Relaxed structures: amorphous Ge37Si13Se31Te19

A learned potential made each cell by melting and quenching, and set its density. DFT then relaxed only the atoms.

A cell of the glass (Ge29Se24Si10Te15), relaxed in r2SCAN-D3:
78
Lattice="13.2094 0 0 0 13.2094 0 0 0 13.2094" pbc="T T T"
Ge 8.229 11.904 0.045
Ge 3.076 9.861 0.195
Te 1.046 12.369 0.185
Se 11.239 4.133 0.572
Se 4.523 11.836 0.582
Se 7.426 5.004 0.705
Se 8.575 1.01 0.872
Te 2.726 2.782 0.981
Ge 11.502 1.931 1.346
Ge 6.508 11.055 1.642
Te 11.895 7.678 1.809
Ge 0.809 1.203 1.893
Ge 8.656 7.077 1.854
Ge 6.516 8.603 2.235
Se 11.6 12.332 2.791
Si 6.784 4.716 2.905
Ge 11.598 5.087 2.87
Te 2.241 9.051 2.852
Si 7.79 1.031 3.04
Se 0.942 5.041 3.078
Se 6.118 2.571 3.388
Te 4.409 5.618 3.393
Se 6.602 12.375 3.647
Si 11.364 1.288 3.702
Ge 4.651 8.221 3.847
Se 8.617 5.59 3.863
Si 11.395 8.751 4.003
Te 9.029 9.656 3.973
Te 2.097 0.353 4.192
Si 12.29 10.888 4.418
Ge 1.465 10.934 4.543
Se 9.316 1.526 4.707
Ge 0.723 4.4 5.327
Ge 13.203 1.737 5.455
Ge 11.743 7.499 6.052
Se 11.731 5.099 6.156
Ge 4.489 8.688 6.377
Ge 9.176 10.237 6.534
Ge 2.186 9.795 6.622
Te 11.539 11.553 6.695
Ge 1.768 5.847 7.163
Se 7.839 7.139 7.173
Se 4.173 6.421 7.342
Ge 0.581 8.021 7.304
Ge 6.803 9.417 7.413
Si 9.853 8.149 7.458
Te 5.186 12.437 7.549
Se 1.427 0.733 7.918
Ge 2.626 11.775 8
Se 11.295 2.037 8.134
Se 8.055 3.465 8.625
Se 4.319 2.854 8.766
Te 8.447 12.738 8.832
Ge 1.103 4.217 8.969
Si 12.778 0.812 9.334
Si 12.676 7.853 9.485
Se 10.545 8.674 9.571
Se 12.257 5.567 9.765
Ge 9.462 1.849 9.902
Si 6.198 3.557 9.895
Ge 4.191 7.213 9.881
Te 7.008 9.292 10.051
Se 12.137 12.019 10.128
Si 4.942 12.275 10.064
Te 2.891 10.798 10.404
Ge 4.207 1.277 10.606
Se 6.202 5.76 10.642
Ge 7.16 11.802 10.873
Te 2.576 5.257 10.965
Te 13.184 2.342 11.313
Se 0.343 8.565 11.431
Se 6.088 2.235 11.777
Ge 0.189 6.111 12.049
Ge 2.204 1.313 12.16
Ge 11.593 12.798 12.476
Ge 5.076 5.373 13.01
Se 10.265 10.722 13.024
Te 5.217 8.153 13.146

A cell of the glass (Ge30Se25Si11Te15), relaxed in r2SCAN-D3:
81
Lattice="13.3646 0 0 0 13.3646 0 0 0 13.3646" pbc="T T T"
Ge 5.632 9.912 0.222
Ge 10.878 8.41 0.349
Si 2.139 0.072 0.358
Se 4.341 0.421 0.514
Se 2.143 8.169 0.71
Ge 7.756 11.313 0.736
Te 3.154 4.062 0.952
Ge 5.856 4.38 0.982
Te 10.311 10.893 1.098
Ge 1.377 5.959 1.26
Se 11.513 4.507 1.554
Ge 7.125 6.538 1.622
Se 5.615 8.291 2.205
Se 6.342 2.434 2.303
Se 1.103 0.565 2.374
Ge 10.754 6.722 2.377
Te 10.261 1.022 2.518
Si 1.9 9.121 2.795
Ge 8.665 3.223 2.902
Se 7.02 12.279 2.949
Se 13.263 10.216 3.005
Se 3.299 10.892 3.214
Ge 7.754 9.5 3.512
Si 1.287 11.961 3.548
Si 0.727 6.077 3.61
Ge 3.861 2.962 3.675
Te 8.477 6.437 3.89
Si 8.981 12.893 4.006
Se 12.181 7.031 4.322
Se 2.409 7.477 4.311
Se 4.967 4.981 4.635
Te 1.03 3.794 4.708
Te 9.922 10.837 5.253
Se 8.156 3.075 5.4
Se 6.186 9.754 5.536
Ge 10.65 3.589 5.552
Te 4.226 0.531 5.683
Se 0.488 12.343 5.655
Ge 8.7 0.793 6.041
Se 11.078 1.301 6.585
Ge 7.052 7.656 6.733
Si 4.293 5 6.771
Ge 3.194 9.018 6.947
Si 7.837 10.859 6.854
Ge 2.04 0.199 7.047
Ge 1.982 4.469 7.075
Te 10.171 5.508 7.574
Se 0.725 8.254 7.638
Se 4.652 7.041 7.848
Ge 5.626 0.903 7.904
Ge 7.83 13.039 8.077
Ge 1.388 2.391 8.327
Te 5.681 3.564 8.332
Se 8.209 9.17 8.334
Si 0.818 6.085 8.412
Se 3.812 10.274 9.038
Ge 10.67 0.947 9.141
Si 12.149 5.137 9.096
Ge 2.534 12.277 9.073
Ge 12.501 2.768 9.453
Ge 8.083 5.048 9.459
Se 12.006 12.093 9.847
Ge 4.28 0.375 9.945
Se 8.55 2.613 9.873
Ge 1.059 8.851 10.141
Se 2.861 2.433 10.339
Te 1.99 6.281 10.631
Si 0.683 12.488 10.596
Te 11.661 8.643 10.658
Si 11.71 6.219 11.121
Te 6.749 8.482 11.656
Ge 1.246 1.21 11.755
Se 12.782 2.8 11.939
Te 9.433 5.378 11.9
Ge 4.995 12.347 11.968
Se 6.218 3.725 12.104
Te 7.627 13.009 12.073
Ge 8.345 2.422 12.415
Te 1.417 11.245 12.705
Ge 12.9 5.25 13.069
Ge 8.584 7.532 13.166

A cell of the glass (Ge29Se25Si10Te15), relaxed in r2SCAN-D3:
79
Lattice="13.2697 0 0 0 13.2697 0 0 0 13.2697" pbc="T T T"
Te 5.863 1.528 0.143
Se 2.001 1.833 0.237
Te 6.871 5.66 0.333
Si 3.883 11.747 0.851
Se 9.741 12.999 0.858
Ge 12.753 4.219 1.049
Ge 6.28 12.265 0.985
Si 4.76 6.721 1.219
Ge 1.597 7.9 1.156
Se 8.793 9.171 1.198
Si 2.336 0.067 1.634
Te 0.341 11.77 1.565
Te 10.545 5.699 1.73
Ge 2.366 10.16 1.929
Ge 11.392 8.412 1.965
Ge 1.139 5.753 2.352
Te 3.636 4.703 2.467
Se 5.251 8.532 2.471
Te 12.591 2.179 2.807
Se 7.185 3.219 2.97
Ge 7.629 8.054 3.263
Ge 6.959 12.464 3.391
Ge 9.228 4.298 3.58
Te 2.743 1.032 3.944
Ge 8.987 0.375 4.319
Se 10.847 12.094 4.272
Ge 10.55 2.414 4.355
Ge 2.714 9.99 4.368
Ge 7.57 10.275 4.585
Ge 5.048 0.093 4.702
Te 0.572 6.383 4.792
Ge 4.311 5.468 5.001
Se 10.504 8.113 4.964
Ge 6.442 4.055 5.161
Ge 2.807 7.638 5.342
Se 0.547 10.452 5.255
Se 8.354 5.454 5.454
Ge 9.875 10.377 5.614
Ge 4.237 11.324 5.863
Ge 6.14 1.704 6.247
Se 3.108 3.787 6.327
Se 8.156 0.486 6.605
Te 6.039 9.667 6.61
Ge 11.373 2.865 6.72
Ge 10.997 7.231 7.195
Si 1.412 10.178 7.331
Te 11.641 0.376 7.459
Ge 0.236 4.262 7.605
Se 5.889 5.583 7.729
Se 2.343 8.088 7.672
Ge 11.066 9.711 7.823
Se 2.896 11.867 7.753
Se 8.545 7.461 8.125
Si 4.291 4.085 8.295
Te 9.196 3.419 8.398
Te 5.241 1.756 8.752
Se 13.065 10.547 8.875
Te 1.295 2.09 9.15
Ge 7.66 5.483 9.488
Si 12.224 1.364 9.671
Se 9.797 10.531 9.721
Te 12.494 5.31 10.001
Se 3.368 5.111 10.065
Si 8.794 8.585 10.098
Si 10.971 3.311 10.184
Se 8.38 0.167 10.688
Ge 7.252 2.346 11.153
Ge 1.492 3.914 11.158
Se 6.774 8.836 11.167
Se 12.155 0.007 11.492
Se 9.824 7.148 11.581
Ge 3.636 1.223 11.726
Te 3.495 11.817 11.655
Si 10.09 0.706 12.146
Se 10.007 3.023 12.294
Se 3.298 7.246 12.82
Si 7.991 7.754 12.791
Ge 8.237 11.483 12.759
Se 12.821 8.148 13.197

A cell of the glass (Ge29Se24Si10Te15), relaxed in r2SCAN-D3:
78
Lattice="13.2094 0 0 0 13.2094 0 0 0 13.2094" pbc="T T T"
Se 9.022 1.227 0.213
Se 7.494 4.347 0.201
Se 5.338 12.084 0.411
Te 6.712 8.331 0.629
Si 5.482 3.547 0.779
Ge 1.286 9.946 0.931
Se 11.412 11.353 1.18
Ge 13.099 7.863 1.286
Te 13.01 2.857 1.532
Ge 10.679 8.158 1.676
Se 10.21 5.73 1.832
Se 4.284 5.017 2.1
Te 3.372 8.927 2.112
Se 5.76 1.777 2.187
Te 1.404 11.953 2.745
Ge 8.877 1.525 2.757
Ge 12.358 4.964 2.982
Se 8.414 12.169 3.019
Ge 11.407 1.547 3.196
Ge 1.036 6.653 3.157
Si 5.042 3.441 3.573
Ge 10.643 11.172 3.581
Ge 10.188 8.743 4.107
Se 4.85 12.141 4.275
Ge 12.562 12.801 4.272
Ge 2.219 9.879 4.362
Se 7.064 9.235 4.643
Se 3.229 2.566 4.653
Se 6.844 4.239 4.691
Te 12.93 8.454 4.675
Si 7.018 11.491 4.805
Te 11.312 3.604 4.95
Si 4.4 0.788 5.6
Ge 4.253 7.456 5.569
Ge 0.555 1.13 5.977
Te 9.17 1.161 6.292
Ge 6.408 1.644 6.544
Ge 5.894 5.642 6.504
Se 2.197 6.506 6.708
Si 8.148 12.15 6.786
Ge 7.444 9.134 7.205
Se 9.674 10.552 7.179
Te 8.221 6.532 7.319
Te 2.645 0.059 7.385
Ge 11.72 0.681 7.424
Se 4.418 9.117 7.44
Ge 0.28 4.122 7.708
Se 0.835 10.028 7.681
Ge 5.462 3.5 7.902
Si 2.394 8.324 8.02
Se 6.389 12.86 8.185
Se 12.428 6.291 8.548
Te 11.17 2.95 8.712
Ge 3.48 2.187 8.856
Se 11.81 12.348 9.5
Te 7.5 3.339 9.575
Se 1.548 3.334 9.762
Ge 0.329 10.589 9.939
Se 2.323 7.844 10.281
Ge 7.192 0.739 10.428
Si 0.115 7.219 10.354
Se 5.259 10.243 10.594
Ge 4.689 1.114 10.734
Se 11.948 9.005 10.742
Ge 12.35 2.813 11.085
Te 9.441 6.502 11.11
Ge 6.839 5.468 11.322
Si 11.977 0.378 11.479
Te 8.85 10.816 11.585
Ge 4.013 12.065 11.575
Ge 1.688 11.262 11.984
Te 3.803 3.053 12.241
Se 0.858 0.24 12.422
Si 6.428 10.444 12.533
Te 0.231 5.956 12.589
Ge 10.917 4.709 12.778
Ge 9.163 8.42 12.922
Si 10.285 12.652 12.939

A cell of the glass (Ge29Se24Si10Te15), relaxed in r2SCAN-D3:
78
Lattice="13.2094 0 0 0 13.2094 0 0 0 13.2094" pbc="T T T"
Si 8.629 5.117 0.406
Ge 5.409 0.209 0.871
Ge 10.463 1.879 0.875
Se 10.861 5.346 0.855
Te 9.228 12.552 0.988
Si 3.813 3.416 1.417
Te 7.105 6.833 1.511
Si 5.25 9.978 1.546
Ge 8.304 3.027 1.593
Ge 0.721 1.559 1.769
Se 3.932 11.811 1.774
Se 1.67 4.017 1.976
Se 3.768 8.299 1.953
Se 10.428 9.206 2.073
Ge 6.621 1.437 2.572
Si 8.478 8.41 2.943
Se 11.74 2.197 3.041
Si 10.917 4.452 2.993
Se 6.81 10.136 3.341
Se 4.829 2.868 3.372
Se 8.84 4.001 3.75
Ge 7.991 12.638 3.711
Te 0.704 10.078 3.794
Si 11.443 9.703 4.107
Te 12.467 5.838 4.306
Se 1.416 0.642 4.871
Se 8.659 7.486 4.998
Te 10.788 11.867 5.275
Ge 10.98 7.751 5.439
Te 5.104 7.11 5.471
Te 3.627 11.136 5.639
Se 2.138 4.007 5.667
Ge 0.27 11.861 5.715
Si 1.329 2.099 6.645
Ge 5.324 9.417 6.675
Ge 7.797 10.268 6.677
Te 7.059 13.039 6.773
Te 1.231 7.683 6.993
Se 12.282 2.141 7.14
Ge 4.511 12.769 7.423
Ge 2.474 5.459 7.564
Si 4.802 5.904 7.657
Ge 11.321 6.818 7.767
Se 5.715 3.83 7.868
Se 9.031 5.713 7.982
Ge 2.927 1.268 8.217
Ge 0.698 11.367 8.237
Ge 10.451 8.91 8.92
Ge 4.272 9.282 8.898
Te 11.36 11.456 8.9
Ge 1.701 9.208 9.082
Se 8.144 9.521 9.05
Si 11.834 2.427 9.397
Se 9.524 2.252 9.479
Ge 4.067 3.005 9.47
Se 2.02 4.336 9.622
Ge 4.868 11.611 9.587
Si 9.681 4.532 9.777
Te 5.281 7.111 9.812
Ge 1.591 13.159 9.757
Te 7.072 13.05 10.036
Se 11.934 4.63 10.173
Ge 12.806 0.859 10.944
Se 11.011 8.207 11.192
Se 3.128 11.994 11.188
Ge 0.15 8.728 11.266
Se 8.244 5.451 11.373
Ge 5.54 2.815 11.533
Ge 11.336 12.058 11.543
Ge 1.233 4.345 12.6
Te 6.596 9.861 12.615
Ge 7.075 12.412 12.599
Ge 3.394 7.712 12.738
Te 0.198 10.837 12.795
Ge 12.746 2.355 12.888
Te 4.678 5.1 12.928
Se 0.943 6.981 12.925
Se 3.724 1.644 13.044

A cell of the glass (Ge30Se25Si11Te15), relaxed in r2SCAN-D3:
81
Lattice="13.3646 0 0 0 13.3646 0 0 0 13.3646" pbc="T T T"
Se 5.235 11.617 0.044
Te 7.832 7.719 0.145
Ge 2.391 0.657 0.182
Si 0.134 1.681 0.245
Te 5.748 1.947 0.317
Se 4.417 5.569 0.395
Ge 7.653 11.705 0.48
Te 11.645 9.593 0.587
Ge 8.61 5.111 1.094
Ge 4.729 9.526 1.091
Ge 1.605 11.973 1.404
Te 9.673 1.71 2.042
Ge 12.281 1.352 2.3
Ge 6.654 8.799 2.331
Ge 3.059 10.412 2.623
Ge 13.343 12.611 3.119
Se 2.865 1.332 3.2
Se 0.363 4.846 3.302
Se 10.425 7.176 3.305
Te 8.357 10.318 3.515
Se 6.376 0.162 3.58
Se 5.497 7.239 3.714
Te 1.336 8.671 3.66
Si 12.69 2.912 4.091
Se 5.402 3.701 4.271
Si 11.903 5.764 4.335
Ge 12.701 10.467 4.283
Si 4.705 1.521 4.504
Se 10.72 3.889 4.742
Se 4.149 10.99 4.721
Se 9.998 12.858 4.867
Ge 1.533 0.095 4.979
Ge 11.074 8.689 5.039
Si 7.795 0.034 5.374
Ge 5.181 8.633 5.643
Se 0.116 1.9 5.922
Ge 7.419 9.872 5.91
Se 7.971 2.203 6.02
Ge 2.646 9.421 6.012
Se 12.547 7.086 6.105
Se 2.861 5.242 6.445
Ge 5.126 4.416 6.514
Te 3.911 0.774 6.805
Se 6.8 6.128 6.832
Te 13.07 11.046 6.847
Ge 9.605 9.423 6.985
Ge 10.504 11.863 7.007
Se 7.009 12.003 6.985
Si 9.078 2.117 8.02
Ge 5.16 2.592 8.154
Te 10.314 4.303 8.269
Se 10.516 0.409 8.553
Si 2.678 5.311 8.691
Ge 8.142 5.667 8.805
Ge 9.163 7.96 9.018
Ge 1.143 1.533 9.172
Se 0.648 6.054 9.404
Ge 7.199 2.297 9.488
Se 2.045 9.679 9.481
Se 4.104 6.833 9.657
Se 7.412 9.355 9.892
Te 3.23 3.157 9.951
Se 11.751 10.936 10.146
Si 2.063 7.611 10.377
Te 6.877 13.275 10.382
Ge 12.725 2.896 10.647
Se 10.798 7.423 10.687
Ge 7.345 4.36 10.892
Ge 0.653 10.924 10.973
Te 2.193 13.054 10.959
Si 10.743 9.51 11.625
Te 11.77 0.637 12.02
Ge 8.403 10.076 11.959
Te 9.754 4.21 12.108
Ge 4.824 7.747 12.643
Si 7.617 0.551 12.662
Se 0.436 3.759 12.765
Si 9.618 1.738 12.917
Te 1.781 7.674 12.9
Ge 6.432 4.462 13.298
Ge 0.74 10.096 13.299
